Relaxed surfaces of Sn2Se3 (P-3m1)

Miller indices refer to the conventional cell with roughly a = 4.0 Å, c = 9.8 Å. A slab's termination, or an adsorbate's site, needn't be the most stable one. Unless it was free, the lattice is the bulk crystal's, which may come from another functional.

A (0001) slab (3 Se and 2 Sn atoms), relaxed in RPBE:
5
Lattice="4.0173 0 0 -2.0086 3.4791 0 0 0 20.9268" pbc="T T F"
Se 0 2.319 7.059
Sn 2.009 1.16 8.589
Se 0 0 10.463
Sn 0 2.319 12.338
Se 2.009 1.16 13.868

A (0001) slab with N added as an adsorbate (1 N, 9 Se and 6 Sn atoms), relaxed in RPBE with the first 9 atoms held:
16
Lattice="0 6.9581 0 -6.0259 3.4791 0 0 0 20.9268" pbc="T T F"
Se -4.017 2.319 5.809
Se 0 2.319 5.809
Se -2.009 5.798 5.809
Sn -2.009 1.16 7.339
Sn -4.017 4.639 7.339
Sn 0 4.639 7.339
Se 0 0 9.213
Se -2.009 3.479 9.213
Se -4.017 6.958 9.213
Sn -1.924 5.829 10.996
Sn -4.001 9.189 10.996
Sn -0.119 2.388 11.225
Se 0 4.779 12.587
Se -2.13 8.047 12.587
Se -3.547 4.367 12.81
N -5.046 5.233 12.932

A (0001) slab with N added as an adsorbate (1 N, 9 Se and 6 Sn atoms), relaxed in RPBE with the first 9 atoms held:
16
Lattice="0 6.9581 0 -6.0259 3.4791 0 0 0 20.9268" pbc="T T F"
Se -4.017 2.319 5.809
Se 0 2.319 5.809
Se -2.009 5.798 5.809
Sn -2.009 1.16 7.339
Sn -4.017 4.639 7.339
Sn 0 4.639 7.339
Se 0 0 9.213
Se -2.009 3.479 9.213
Se -4.017 6.958 9.213
Sn 0 2.406 10.977
Sn -1.929 5.842 11.147
Sn -4.097 9.321 11.147
Se 0 4.579 12.655
Se -1.588 1.06 13.078
Se -4.438 4.539 13.078
N 0 1.103 13.987

A (0001) slab (9 Se and 6 Sn atoms), relaxed in RPBE with the first 9 atoms held:
15
Lattice="0 6.9581 0 -6.0259 3.4791 0 0 0 20.9268" pbc="T T F"
Se -4.017 2.319 5.809
Se 0 2.319 5.809
Se -2.009 5.798 5.809
Sn -2.009 1.16 7.339
Sn -4.017 4.639 7.339
Sn 0 4.639 7.339
Se 0 0 9.213
Se -2.009 3.479 9.213
Se -4.017 6.958 9.213
Sn -6.022 5.796 11.111
Sn -2.003 5.796 11.104
Sn -4.012 9.274 11.104
Se -2.005 1.158 12.642
Se -4.015 4.637 12.64
Se -6.023 8.115 12.642
